Relaxed crystal structures

Rb2CN2 (C2/m), relaxed in r2SCAN:
{"group": "C2/m", "cell": {"a": 6.083, "b": 5.989, "c": 5.979, "beta": 108.53}, "sites": [["Rb", "4i", 0.3234, 0, 0.7126], ["C", "2a", 0, 0, 0], ["N", "4i", 0.1545, 0, 0.1935]]}

Sm2(CN2)3 (C2/m), relaxed in r2SCAN:
{"group": "C2/m", "cell": {"a": 14.609, "b": 3.891, "c": 5.284, "beta": 96.07}, "sites": [["Sm", "4i", 0.1345, 0, 0.5722], ["C", "2a", 0, 0, 0], ["C", "4i", 0.3281, 0, 0.9048], ["N", "4i", 0.0114, 0, 0.2327], ["N", "4i", 0.3104, 0, 0.67], ["N", "4i", 0.3426, 0, 0.1345]]}

Tm2(CN2)3 (C2/m), relaxed in r2SCAN:
{"group": "C2/m", "cell": {"a": 14.066, "b": 3.695, "c": 5.168, "beta": 95.79}, "sites": [["Tm", "4i", 0.1339, 0, 0.5697], ["C", "2a", 0, 0, 0], ["C", "4i", 0.3285, 0, 0.9055], ["N", "4i", 0.0122, 0, 0.2376], ["N", "4i", 0.3098, 0, 0.6659], ["N", "4i", 0.3437, 0, 0.1395]]}

CdCN2 (I-42d), relaxed in r2SCAN:
{"group": "I-42d", "cell": {"a": 9.691, "c": 5.692}, "sites": [["Cd", "8d", 0.9562, 0.25, 0.125], ["C", "8d", 0.4281, 0.25, 0.125], ["N", "16e", 0.0732, 0.1878, 0.8124]]}

Si2(CN2)N2 (Aea2), relaxed in r2SCAN:
{"group": "Aea2", "cell": {"a": 5.469, "b": 13.925, "c": 4.85}, "sites": [["Si", "8b", 0.0971, 0.2023, 0], ["C", "4a", 0, 0, 0.0489], ["N", "8b", 0.0286, 0.0856, 0.0551], ["N", "8b", 0.1257, 0.2281, 0.6543]]}

Si2(CN2)N2 (C2), no spin, relaxed in r2SCAN:
{"group": "C2", "cell": {"a": 13.769, "b": 4.844, "c": 5.452, "beta": 95.82}, "sites": [["Si", "4c", 0.203, 0, 0.0838], ["Si", "4c", 0.3006, -0.0014, 0.6086], ["C", "2a", 0, 0.0584, 0], ["C", "2b", 0, 0.5421, 0.5], ["N", "4c", 0.0858, 0.0655, -0.0264], ["N", "4c", 0.4206, 0.0472, 0.5752], ["N", "4c", 0.2249, 0.6521, 0.1193], ["N", "4c", 0.2714, 0.6538, 0.6309]]}

Na2CN2 (C2/m), relaxed in r2SCAN:
{"group": "C2/m", "cell": {"a": 5.016, "b": 4.953, "c": 5.439, "beta": 108.99}, "sites": [["Na", "4i", 0.3224, 0, 0.693], ["C", "2a", 0, 0, 0], ["N", "4i", 0.1625, 0, 0.2259]]}
